Relaxed structures from a DFT study of As on B's site at the intrinsic stacking fault on (111) in BN (F-43m)

They can include metastable forms and reference structures, such as a clean host or a free molecule. Learned potentials proposed many of the starting structures, and made any amorphous part.

A guest at one site (AsB131N132), relaxed in r2SCAN:
264
Lattice="7.6573 -4.4209 0 0 8.8419 0 0 0 22.9619" pbc="T T T"
N 3.829 -2.21 1.544
N 6.382 -2.211 1.544
N 0 -0.001 1.544
N 2.553 0 1.544
N 5.106 0 1.544
N 1.277 2.21 1.544
N 3.829 2.21 1.545
N 6.382 2.21 1.544
N 0.001 4.42 1.544
N 2.553 4.421 1.544
N 5.105 4.421 1.544
N 1.277 6.631 1.544
B 3.828 -0.737 2.063
B 6.381 -0.738 2.063
B 0 1.472 2.063
B 2.552 1.473 2.064
B 5.105 1.473 2.064
B 1.276 3.682 2.063
B 3.828 3.683 2.064
B 6.38 3.683 2.063
B 0 5.893 2.063
B 2.552 5.894 2.063
B 5.104 5.894 2.063
B 1.276 8.104 2.063
N 7.654 -2.951 3.621
N 3.824 -0.739 3.621
N 6.378 -0.74 3.621
N 2.549 1.471 3.622
N 5.101 1.471 3.622
N 7.654 1.47 3.621
N 1.273 3.68 3.621
N 3.825 3.681 3.622
N 6.377 3.681 3.621
N 2.549 5.892 3.621
N 5.101 5.892 3.621
N 1.272 8.102 3.621
B 5.099 -1.476 4.139
B 7.653 -1.478 4.14
B 1.272 0.733 4.142
B 3.824 0.734 4.142
B 6.377 0.733 4.141
B 2.548 2.943 4.142
B 5.1 2.944 4.142
B 7.652 2.943 4.139
B 1.272 5.152 4.139
B 3.824 5.154 4.141
B 6.376 5.154 4.139
B 2.547 7.365 4.14
N 5.094 -1.477 5.696
N 7.649 -1.48 5.699
N 1.269 0.732 5.7
N 3.821 0.733 5.701
N 6.373 0.731 5.699
N 2.546 2.941 5.701
N 5.097 2.942 5.701
N 7.649 2.94 5.696
N 1.269 5.149 5.696
N 3.821 5.153 5.699
N 6.372 5.153 5.696
N 2.544 7.363 5.699
B 6.367 -2.214 6.212
B 2.544 -0.004 6.221
B 5.096 -0.005 6.218
B 7.648 -0.008 6.217
B 1.269 2.204 6.221
B 3.82 2.204 6.223
B 6.374 2.205 6.218
B 2.545 4.414 6.218
B 5.097 4.416 6.218
B 7.647 4.414 6.216
B 1.267 6.62 6.212
B 3.818 6.626 6.217
N 6.358 -2.213 7.764
N 2.541 -0.008 7.781
N 5.094 -0.005 7.779
N 7.645 -0.011 7.776
N 1.265 2.203 7.781
N 3.818 2.204 7.786
N 6.372 2.203 7.777
N 2.543 4.413 7.779
N 5.095 4.416 7.777
N 7.642 4.411 7.769
N 1.264 6.611 7.764
N 3.814 6.624 7.776
B 7.628 -2.947 8.279
B 3.816 -0.745 8.296
B 6.366 -0.745 8.296
B 2.538 1.465 8.317
B 5.099 1.469 8.297
B 7.645 1.459 8.294
B 1.264 3.676 8.296
B 3.823 3.68 8.297
B 6.37 3.677 8.298
B 2.539 5.884 8.296
B 5.087 5.89 8.294
B 1.263 8.078 8.279
N 7.598 -2.939 9.806
N 1.254 8.049 9.806
N 3.82 -0.747 9.856
N 6.366 -0.746 9.863
N 2.541 1.466 9.896
N 5.106 1.468 9.857
N 7.641 1.451 9.856
N 1.264 3.68 9.856
N 3.825 3.686 9.857
N 6.364 3.673 9.864
N 2.538 5.885 9.863
N 5.078 5.891 9.856
B 1.12 0.646 10.336
B 5.094 -1.485 10.388
B 7.646 -1.487 10.374
B 3.846 0.722 10.361
B 6.379 0.72 10.388
B 5.095 2.941 10.387
B 7.632 2.915 10.384
B 2.549 2.968 10.361
B 1.262 5.153 10.388
B 3.813 5.163 10.388
B 6.341 5.151 10.384
B 2.536 7.364 10.374
N 0.813 0.469 11.709
N 3.995 0.674 11.928
N 2.581 3.12 11.929
N 2.534 -1.459 11.958
N 5.108 -1.493 11.976
N 6.404 0.705 11.978
N 0.004 2.922 11.958
N 5.09 2.938 11.979
N 7.598 2.853 11.976
N 1.262 5.168 11.976
N 3.813 5.191 11.978
N 6.27 5.152 11.976
B 7.566 -3.008 12.444
B 1.179 8.055 12.444
B 3.855 -0.764 12.503
B 6.388 -0.758 12.502
B 7.645 1.44 12.51
B 5.163 1.462 12.512
B 1.267 3.719 12.503
B 3.848 3.739 12.512
B 6.352 3.666 12.499
B 2.539 5.91 12.502
B 5.07 5.899 12.51
As 2.439 1.406 12.584
N 5.113 -2.934 14.096
N 1.283 -0.712 14.073
N 3.841 -0.72 14.093
N 6.398 -0.739 14.086
N 0.025 1.466 14.073
N 5.139 1.477 14.103
N 1.297 3.686 14.093
N 3.849 3.711 14.104
N 6.388 3.688 14.086
N 0.016 5.893 14.096
N 2.56 5.909 14.086
N 2.662 1.536 14.407
B 6.396 -3.681 14.611
B 2.559 -1.457 14.604
B 5.121 -1.467 14.619
B 6.409 0.737 14.624
B 0.018 2.943 14.604
B 5.125 2.958 14.622
B 1.291 5.167 14.619
B 3.843 5.18 14.624
B 0.011 7.378 14.611
B 1.29 0.744 14.675
B 3.897 0.746 14.71
B 2.596 3.001 14.71
N 6.395 -3.679 16.18
N 2.565 -1.461 16.178
N 5.124 -1.467 16.186
N 1.281 0.739 16.218
N 3.879 0.728 16.245
N 6.403 0.739 16.189
N 0.018 2.95 16.178
N 2.571 2.994 16.245
N 5.12 2.955 16.187
N 1.293 5.17 16.186
N 3.842 5.175 16.189
N 0.012 7.377 16.18
B 3.844 -2.198 16.704
B 6.398 -2.206 16.702
B 0.008 0.004 16.717
B 2.573 0.001 16.726
B 5.137 -0.002 16.735
B 1.288 2.226 16.726
B 3.853 2.224 16.736
B 6.398 2.216 16.705
B 0.019 4.427 16.704
B 2.567 4.449 16.735
B 5.119 4.432 16.705
B 1.289 6.642 16.702
N 3.841 -2.2 18.269
N 6.396 -2.206 18.267
N 0.008 0.004 18.274
N 2.566 0.004 18.279
N 5.129 0.001 18.286
N 1.287 2.219 18.279
N 3.846 2.22 18.284
N 6.395 2.216 18.268
N 0.016 4.426 18.269
N 2.566 4.44 18.286
N 5.117 4.429 18.268
N 1.288 6.641 18.267
B 5.117 -2.94 18.787
B 1.286 -0.732 18.792
B 3.844 -0.732 18.796
B 6.399 -0.734 18.795
B 0.01 1.479 18.792
B 2.565 1.48 18.796
B 5.122 1.478 18.797
B 1.289 3.694 18.796
B 3.842 3.695 18.797
B 6.391 3.689 18.791
B 0.013 5.9 18.787
B 2.564 5.907 18.795
N 5.114 -2.942 20.348
N 6.389 3.688 20.35
N 0.01 5.899 20.348
N 1.284 -0.733 20.351
N 3.839 -0.733 20.353
N 6.394 -0.735 20.353
N 0.008 1.477 20.351
N 2.562 1.478 20.353
N 5.116 1.478 20.353
N 1.286 3.69 20.353
N 3.839 3.691 20.353
N 2.562 5.903 20.353
B 6.389 -3.681 20.869
B 2.56 -1.469 20.872
B 5.114 -1.47 20.87
B 1.284 0.74 20.87
B 3.838 0.741 20.871
B 6.391 0.74 20.871
B 0.009 2.95 20.872
B 2.561 2.952 20.871
B 5.114 2.951 20.872
B 1.285 5.163 20.87
B 3.837 5.164 20.871
B 0.008 7.372 20.869
N 6.386 -3.682 22.428
N 2.557 -1.471 22.43
N 5.11 -1.472 22.429
N 1.281 0.739 22.429
N 3.834 0.739 22.429
N 6.387 0.738 22.429
N 0.006 2.949 22.43
N 2.558 2.95 22.429
N 5.11 2.949 22.429
N 1.281 5.16 22.429
N 3.834 5.161 22.429
N 0.005 7.37 22.428
B 3.833 -2.208 22.948
B 6.385 -2.209 22.948
B 0.004 0.001 22.947
B 2.556 0.002 22.948
B 5.109 0.001 22.948
B 1.28 2.212 22.948
B 3.833 2.212 22.948
B 6.385 2.212 22.948
B 0.005 4.422 22.948
B 2.557 4.423 22.948
B 5.109 4.423 22.948
B 1.28 6.633 22.948

A guest at one site (AsB131N132), relaxed in r2SCAN:
264
Lattice="7.6573 -4.4209 0 0 8.8419 0 0 0 22.9619" pbc="T T T"
N 6.38 -2.211 1.546
N 2.551 0 1.546
N 5.104 -0.001 1.545
N 7.656 0 1.546
N 1.275 2.21 1.546
N 3.827 2.21 1.546
N 6.38 2.21 1.546
N 2.551 4.421 1.545
N 5.103 4.42 1.546
N 7.656 4.42 1.546
N 1.275 6.631 1.546
N 3.828 6.631 1.546
B 5.105 -2.947 2.064
B 1.276 -0.737 2.064
B 3.829 -0.737 2.064
B 6.381 -0.737 2.064
B 0 1.474 2.064
B 2.552 1.474 2.065
B 5.104 1.474 2.064
B 1.276 3.684 2.064
B 3.828 3.684 2.064
B 6.381 3.684 2.064
B 0 5.895 2.064
B 2.552 5.895 2.064
N 5.108 -2.946 3.622
N 1.279 -0.735 3.623
N 3.832 -0.735 3.623
N 6.384 -0.735 3.622
N 0.003 1.476 3.623
N 2.555 1.475 3.623
N 5.107 1.475 3.622
N 1.279 3.686 3.623
N 3.831 3.685 3.622
N 6.384 3.686 3.623
N 0.003 5.897 3.622
N 2.555 5.897 3.622
B 6.386 -3.682 4.141
B 2.556 -1.471 4.142
B 5.109 -1.472 4.141
B 1.28 0.739 4.142
B 3.832 0.739 4.142
B 6.384 0.74 4.14
B 0.004 2.95 4.142
B 2.556 2.949 4.142
B 5.108 2.949 4.141
B 1.28 5.161 4.141
B 3.832 5.159 4.14
B 0.004 7.371 4.141
N 6.39 -3.68 5.699
N 2.559 -1.47 5.701
N 5.112 -1.471 5.699
N 1.283 0.741 5.702
N 3.835 0.741 5.701
N 6.386 0.742 5.696
N 0.007 2.952 5.701
N 2.558 2.951 5.701
N 5.111 2.951 5.698
N 1.282 5.163 5.699
N 3.836 5.16 5.696
N 0.008 7.374 5.699
B 3.837 -2.211 6.215
B 6.39 -2.206 6.219
B 0.009 0.005 6.22
B 2.56 0.005 6.221
B 5.113 0.003 6.217
B 1.284 2.214 6.221
B 3.835 2.215 6.22
B 6.39 2.217 6.215
B 0.003 4.429 6.215
B 2.559 4.427 6.216
B 5.115 4.426 6.215
B 1.284 6.637 6.219
N 3.84 -2.215 7.769
N 6.393 -2.204 7.781
N 0.012 0.007 7.783
N 2.563 0.006 7.782
N 5.115 0.003 7.773
N 1.286 2.217 7.782
N 3.84 2.218 7.778
N 6.395 2.221 7.771
N 0.002 4.434 7.769
N 2.56 4.429 7.773
N 5.12 4.428 7.771
N 1.287 6.639 7.781
B 5.12 -2.945 8.295
B 1.288 -0.729 8.302
B 3.84 -0.748 8.283
B 6.39 -0.729 8.297
B 0.012 1.481 8.302
B 2.567 1.483 8.309
B 5.124 1.483 8.287
B 1.271 3.7 8.282
B 3.846 3.697 8.287
B 6.394 3.692 8.297
B 0.009 5.907 8.295
B 2.563 5.899 8.297
N 3.846 -0.768 9.822
N 5.138 1.481 9.832
N 1.257 3.716 9.821
N 3.852 3.71 9.832
N 5.127 -2.946 9.858
N 1.29 -0.727 9.868
N 6.393 -0.731 9.864
N 0.015 1.481 9.868
N 2.577 1.488 9.885
N 6.395 3.693 9.863
N 0.012 5.914 9.858
N 2.563 5.902 9.864
B 3.911 0.681 10.333
B 2.544 3.049 10.333
B 6.397 -3.683 10.393
B 2.566 -1.47 10.382
B 5.13 -1.488 10.383
B 1.293 0.747 10.381
B 6.407 0.746 10.386
B 0.009 2.958 10.382
B 5.113 2.953 10.375
B 1.275 5.187 10.383
B 3.849 5.177 10.386
B 0.008 7.382 10.393
N 4.103 0.506 11.799
N 2.49 3.304 11.796
N 5.102 2.946 11.95
N 6.396 -3.693 11.979
N 2.569 -1.466 11.972
N 5.161 -1.532 11.976
N 1.246 0.72 11.969
N 6.44 0.744 11.973
N 0.015 2.959 11.971
N 1.253 5.237 11.976
N 3.864 5.207 11.972
N 0 7.386 11.979
B 5.136 -2.957 12.51
B 7.655 -2.943 12.521
B 3.898 -0.811 12.473
B 6.404 -0.742 12.503
B 5.156 1.439 12.477
B 3.823 3.747 12.476
B 6.381 3.685 12.502
B 1.247 3.782 12.472
B 0.006 5.927 12.51
B 2.559 5.917 12.503
B 1.278 8.101 12.521
As 2.793 1.614 12.602
N 7.642 -2.955 14.106
N 3.826 -0.743 14.088
N 6.378 -0.743 14.088
N 5.085 1.454 14.085
N 7.646 1.473 14.095
N 1.27 3.684 14.087
N 3.802 3.677 14.085
N 6.366 3.675 14.086
N 2.545 5.895 14.088
N 5.099 5.885 14.095
N 1.261 8.095 14.107
N 2.465 1.421 14.426
B 5.102 -1.482 14.618
B 7.648 -1.477 14.618
B 6.371 0.727 14.618
B 5.085 2.936 14.601
B 7.64 2.937 14.623
B 6.363 5.148 14.623
B 1.267 5.159 14.617
B 3.815 5.153 14.618
B 2.545 7.362 14.618
B 1.217 0.702 14.721
B 3.819 0.706 14.7
B 2.522 2.953 14.699
N 5.097 -1.483 16.185
N 7.646 -1.481 16.186
N 3.834 0.713 16.235
N 6.37 0.726 16.185
N 5.086 2.937 16.178
N 7.637 2.937 16.19
N 2.535 2.963 16.234
N 6.362 5.145 16.19
N 1.265 5.155 16.185
N 3.814 5.154 16.185
N 2.541 7.362 16.186
N 1.221 0.705 16.26
B 6.368 -2.221 16.706
B 2.532 -0.017 16.737
B 5.103 -0.015 16.727
B 7.647 -0.006 16.706
B 1.251 2.201 16.737
B 3.82 2.205 16.727
B 6.365 2.199 16.704
B 2.539 4.427 16.727
B 5.087 4.412 16.704
B 7.623 4.401 16.743
B 1.261 6.625 16.706
B 3.818 6.625 16.706
N 6.37 -2.219 18.271
N 2.54 -0.011 18.286
N 5.101 -0.012 18.281
N 7.647 -0.006 18.27
N 1.26 2.205 18.286
N 3.819 2.205 18.28
N 6.366 2.202 18.27
N 2.54 4.423 18.281
N 5.09 4.413 18.27
N 7.632 4.406 18.292
N 1.264 6.626 18.271
N 3.818 6.626 18.27
B 7.641 -2.956 18.8
B 3.821 -0.746 18.797
B 6.374 -0.745 18.795
B 2.541 1.467 18.799
B 5.096 1.465 18.796
B 7.645 1.467 18.789
B 1.264 3.681 18.797
B 3.817 3.681 18.796
B 6.363 3.674 18.799
B 2.541 5.892 18.795
B 5.094 5.887 18.789
B 1.26 8.096 18.8
N 7.647 -2.953 20.356
N 3.821 -0.743 20.355
N 6.375 -0.743 20.353
N 2.544 1.469 20.355
N 5.097 1.468 20.354
N 7.648 1.469 20.35
N 1.267 3.681 20.355
N 3.82 3.68 20.354
N 6.368 3.677 20.356
N 2.544 5.893 20.353
N 5.096 5.889 20.35
N 1.266 8.099 20.356
B 5.098 -1.479 20.872
B 7.65 -1.478 20.874
B 1.268 0.732 20.874
B 3.822 0.732 20.873
B 6.374 0.732 20.871
B 2.544 2.944 20.873
B 5.096 2.942 20.874
B 7.648 2.942 20.873
B 1.268 5.155 20.872
B 3.821 5.154 20.871
B 6.371 5.152 20.873
B 2.545 7.364 20.874
N 5.101 -1.477 22.43
N 7.653 -1.476 22.432
N 1.271 0.734 22.431
N 3.824 0.734 22.431
N 6.377 0.734 22.43
N 2.547 2.945 22.431
N 5.099 2.944 22.432
N 7.652 2.944 22.431
N 1.271 5.156 22.43
N 3.824 5.155 22.43
N 6.375 5.155 22.431
N 2.548 7.366 22.431
B 6.377 -2.213 22.95
B 2.549 -0.002 22.95
B 5.101 -0.003 22.949
B 7.653 -0.002 22.949
B 1.272 2.208 22.95
B 3.824 2.208 22.95
B 6.377 2.208 22.95
B 2.548 4.419 22.949
B 5.1 4.419 22.95
B 7.653 4.418 22.949
B 1.272 6.629 22.95
B 3.825 6.629 22.949

A guest at one site (AsB131N132), relaxed in r2SCAN:
264
Lattice="7.6573 -4.4209 0 0 8.8419 0 0 0 22.9619" pbc="T T T"
N 3.831 -2.211 1.544
N 6.383 -2.212 1.544
N 0.002 -0.001 1.544
N 2.554 -0.001 1.544
N 5.107 -0.001 1.544
N 1.279 2.209 1.544
N 3.83 2.21 1.544
N 6.383 2.209 1.544
N 0.002 4.42 1.544
N 2.554 4.42 1.544
N 5.107 4.42 1.544
N 1.278 6.63 1.544
B 5.106 -2.947 2.063
B 1.277 -0.737 2.063
B 3.829 -0.737 2.063
B 6.382 -0.737 2.063
B 0.001 1.473 2.062
B 2.554 1.473 2.063
B 5.106 1.473 2.063
B 1.278 3.683 2.062
B 3.83 3.684 2.063
B 6.382 3.684 2.063
B 0.001 5.894 2.063
B 2.553 5.894 2.063
N 5.103 -2.945 3.62
N 7.656 -2.946 3.62
N 1.274 -0.736 3.621
N 3.826 -0.735 3.621
N 6.379 -0.735 3.621
N 2.551 1.475 3.622
N 5.102 1.475 3.621
N 7.655 1.474 3.62
N 1.275 3.685 3.62
N 3.827 3.686 3.621
N 6.379 3.685 3.621
N 2.55 5.896 3.621
B 6.379 -3.682 4.138
B 2.549 -1.472 4.14
B 5.101 -1.471 4.139
B 7.655 -1.472 4.139
B 1.274 0.738 4.14
B 3.826 0.739 4.141
B 6.377 0.739 4.139
B 2.55 2.949 4.14
B 5.102 2.949 4.14
B 7.654 2.948 4.139
B 1.273 5.159 4.138
B 3.826 5.16 4.139
N 6.377 -3.679 5.694
N 2.546 -1.47 5.699
N 5.098 -1.469 5.698
N 7.651 -1.47 5.697
N 1.271 0.74 5.699
N 3.823 0.74 5.7
N 6.373 0.741 5.698
N 7.651 2.949 5.697
N 2.547 2.95 5.699
N 5.099 2.951 5.699
N 1.27 5.159 5.694
N 3.824 5.163 5.697
B 3.821 -2.205 6.218
B 6.373 -2.204 6.213
B 2.546 0.005 6.22
B 5.097 0.005 6.219
B 7.648 0.004 6.213
B 1.27 2.214 6.218
B 3.821 2.214 6.22
B 6.373 2.214 6.218
B 2.547 4.426 6.215
B 5.102 4.428 6.213
B 7.65 4.424 6.215
B 1.269 6.63 6.213
N 3.818 -2.203 7.779
N 6.368 -2.201 7.77
N 2.543 0.005 7.781
N 5.094 0.007 7.781
N 7.642 0.007 7.77
N 1.265 2.217 7.777
N 3.82 2.217 7.781
N 6.37 2.216 7.779
N 2.546 4.429 7.771
N 5.104 4.433 7.767
N 7.647 4.423 7.771
N 1.265 6.626 7.767
B 5.096 -2.936 8.293
B 7.639 -2.939 8.285
B 3.817 -0.73 8.3
B 6.369 -0.73 8.296
B 2.538 1.482 8.307
B 5.093 1.48 8.3
B 7.643 1.475 8.293
B 1.26 3.696 8.285
B 3.834 3.699 8.281
B 6.373 3.691 8.295
B 2.543 5.898 8.295
B 1.266 8.093 8.281
N 7.624 -2.94 9.83
N 1.254 3.709 9.831
N 3.848 3.715 9.82
N 1.259 8.073 9.819
N 5.094 -2.928 9.856
N 3.816 -0.728 9.867
N 6.368 -0.729 9.861
N 2.529 1.487 9.883
N 5.091 1.481 9.867
N 7.635 1.474 9.856
N 6.37 3.69 9.862
N 2.542 5.902 9.862
B 1.194 0.679 10.331
B 2.561 3.047 10.331
B 5.097 -1.461 10.391
B 7.65 -1.469 10.374
B 3.812 0.746 10.38
B 6.366 0.737 10.391
B 7.633 2.932 10.382
B 5.096 2.957 10.38
B 1.256 5.176 10.385
B 3.83 5.186 10.382
B 6.355 5.166 10.385
B 2.54 7.371 10.38
N 1 0.505 11.796
N 2.615 3.302 11.796
N 0.004 2.945 11.948
N 5.106 -1.456 11.978
N 3.859 0.719 11.968
N 6.366 0.728 11.978
N 7.602 2.888 11.975
N 5.091 2.958 11.97
N 1.242 5.205 11.971
N 3.852 5.236 11.975
N 6.322 5.164 11.971
N 2.536 7.375 11.97
B 7.607 -2.983 12.475
B 5.099 -2.916 12.508
B 3.827 -0.741 12.52
B 6.381 -0.737 12.5
B 5.108 1.477 12.52
B 7.627 1.463 12.508
B 1.282 3.746 12.475
B 6.359 3.679 12.501
B 3.859 3.781 12.471
B 2.546 5.917 12.501
B 1.207 8.031 12.47
As 2.311 1.613 12.601
N 5.117 -2.948 14.093
N 3.844 -0.747 14.105
N 6.397 -0.746 14.084
N 0.02 1.453 14.084
N 5.121 1.465 14.105
N 1.304 3.677 14.084
N 3.836 3.684 14.086
N 6.385 3.677 14.086
N 0.007 5.884 14.093
N 2.56 5.895 14.086
N 1.28 8.098 14.086
N 2.642 1.422 14.424
B 5.123 -1.485 14.621
B 6.4 0.726 14.621
B 0.021 2.935 14.6
B 5.115 2.943 14.616
B 6.392 5.148 14.616
B 1.291 5.153 14.616
B 3.838 5.159 14.616
B 0.004 7.36 14.616
B 2.561 7.362 14.616
B 1.287 0.706 14.698
B 3.889 0.702 14.719
B 2.584 2.954 14.698
N 2.565 -1.48 16.185
N 5.126 -1.485 16.188
N 1.272 0.713 16.233
N 6.401 0.724 16.188
N 0.019 2.936 16.176
N 5.117 2.94 16.185
N 2.571 2.963 16.233
N 6.393 5.147 16.184
N 1.292 5.153 16.184
N 3.841 5.155 16.183
N 0.009 7.359 16.183
N 3.885 0.704 16.258
B 3.845 -2.217 16.705
B 6.398 -2.222 16.702
B 2.574 -0.018 16.735
B 5.14 -0.02 16.741
B 1.286 2.205 16.725
B 3.855 2.201 16.735
B 6.395 2.2 16.705
B 0.019 4.412 16.702
B 2.567 4.426 16.725
B 5.116 4.415 16.704
B 1.288 6.625 16.704
B 0.003 8.827 16.725
N 3.842 -2.216 18.269
N 6.397 -2.22 18.268
N 2.566 -0.012 18.284
N 5.131 -0.015 18.291
N 1.287 2.204 18.279
N 3.845 2.205 18.284
N 6.393 2.202 18.269
N 0.016 4.412 18.268
N 2.565 4.423 18.28
N 5.116 4.414 18.268
N 1.287 6.626 18.268
N 0.005 8.83 18.28
B 5.118 -2.954 18.787
B 3.845 -0.747 18.799
B 6.4 -0.748 18.797
B 0.01 1.465 18.794
B 2.565 1.467 18.797
B 5.122 1.464 18.799
B 1.289 3.68 18.794
B 3.841 3.681 18.796
B 6.389 3.675 18.793
B 0.012 5.887 18.787
B 2.564 5.892 18.793
B 1.285 8.096 18.796
N 5.115 -2.952 20.349
N 0.009 5.889 20.349
N 3.839 -0.744 20.355
N 6.395 -0.745 20.355
N 0.009 1.467 20.352
N 2.562 1.468 20.354
N 5.116 1.468 20.355
N 1.286 3.68 20.352
N 3.838 3.681 20.353
N 6.388 3.677 20.352
N 2.562 5.892 20.352
N 1.284 8.099 20.353
B 2.561 -1.478 20.872
B 5.115 -1.48 20.871
B 1.284 0.731 20.871
B 3.838 0.731 20.872
B 6.392 0.731 20.871
B 0.01 2.942 20.873
B 2.561 2.943 20.871
B 5.113 2.942 20.872
B 1.285 5.154 20.87
B 3.837 5.154 20.87
B 6.389 5.152 20.87
B 0.007 7.362 20.87
N 6.386 -3.688 22.429
N 2.558 -1.477 22.43
N 5.111 -1.477 22.429
N 1.282 0.733 22.429
N 3.835 0.733 22.43
N 6.388 0.733 22.429
N 0.007 2.943 22.43
N 2.558 2.944 22.429
N 5.11 2.944 22.43
N 1.282 5.155 22.429
N 3.834 5.155 22.429
N 0.005 7.364 22.429
B 3.834 -2.213 22.948
B 6.386 -2.214 22.948
B 0.004 -0.003 22.947
B 2.557 -0.003 22.948
B 5.11 -0.003 22.948
B 1.281 2.208 22.948
B 3.833 2.208 22.948
B 6.386 2.208 22.948
B 0.005 4.418 22.948
B 2.557 4.419 22.947
B 5.109 4.418 22.948
B 1.281 6.629 22.948
